Relaxed structures from a DFT study of the aqueous cleavage of the Si-N bond of Si(OH)3-N(SiH3)2 (a cluster model of silicon nitride) by HCl; 3 further explicit waters, its parts already together

They can include metastable forms and fragments. Learned potentials proposed many of the starting structures.

The reactants' complex (1 Cl, 16 H, 1 N, 6 O and 3 Si atoms, singlet), relaxed in B3LYP-D4 in a continuum of water:
27
pbc="F F F"
O 0.247 -0.782 1.414
Si -0.657 -0.359 0.124
O -0.28 -1.174 -1.237
O -0.399 1.241 -0.276
N -2.28 -0.642 0.576
Si -2.665 -1.37 2.123
Si -3.603 -0.24 -0.497
Cl 3.293 -1.065 0.94
O 1.862 1.85 -1.483
O 2.337 -0.646 -1.99
O 3.471 2.012 0.469
H 1.227 -0.876 1.308
H 0.616 -1.056 -1.628
H -0.613 1.914 0.39
H -2.229 -0.521 3.256
H -2.062 -2.716 2.265
H -4.144 -1.498 2.16
H -4.521 0.734 0.144
H -3.039 0.352 -1.731
H -4.384 -1.453 -0.844
H 2.517 2.005 -0.687
H 2.111 0.929 -1.837
H 0.955 1.713 -1.06
H 2.793 -0.904 -1.15
H 2.86 -1.012 -2.721
H 3.113 2.503 1.226
H 3.473 1.061 0.747

The products' complex (1 Cl, 16 H, 1 N, 6 O and 3 Si atoms, singlet), relaxed in B3LYP-D4 in a continuum of water:
27
pbc="F F F"
O 1.82 0.238 -1.654
Si 2.308 1.155 -0.419
O 1.297 1.192 0.847
O 3.74 0.523 0.031
N -0.378 -1.36 0.763
Si 0.07 -2.573 -0.406
Si -1.091 -1.657 2.324
Cl 2.566 3.118 -1.078
O -0.488 0.814 -2.794
O -0.943 2.556 0.694
O -2.115 0.462 -0.616
H 0.955 0.458 -2.112
H 0.46 1.752 0.824
H -0.524 1.748 -3.052
H 1.523 -2.878 -0.366
H -0.283 -2.145 -1.78
H -0.693 -3.799 -0.068
H -2.242 -2.573 2.147
H -0.149 -2.274 3.296
H -1.549 -0.36 2.879
H -1.155 0.718 -2.071
H -1.518 1.876 0.268
H 4.188 0.88 0.813
H -1.65 -0.27 -0.14
H -1.347 2.734 1.557
H 0.247 -0.541 0.778
H -3.048 0.206 -0.665

An intermediate (1 Cl, 16 H, 1 N, 6 O and 3 Si atoms, singlet), relaxed in B3LYP-D4 in a continuum of water:
27
pbc="F F F"
O 0.667 0.486 -1.641
Si 0.373 1.434 -0.315
O 1.329 1.235 1.027
O -0.808 2.586 -0.353
N -0.891 0.178 0.381
Si -1.152 0.319 2.178
Si -2.461 0.141 -0.534
Cl 1.939 3.042 -1.159
O 0.167 -2.452 0.349
O 0.207 -2.161 -2.409
O 2.487 -1.336 1.403
H 1.299 0.863 -2.272
H 2.069 1.857 1.11
H -0.55 3.449 -0.709
H -0.086 -0.422 2.869
H -1.2 1.746 2.539
H -2.465 -0.315 2.437
H -3.37 1.112 0.106
H -2.983 -1.233 -0.383
H -2.215 0.459 -1.95
H 0.392 -1.214 -2.225
H 0.263 -2.531 -0.627
H -0.472 -0.785 0.278
H 0.969 -2.472 -2.921
H 1.055 -2.185 0.68
H 3.277 -1.384 0.844
H 2.161 -0.417 1.299
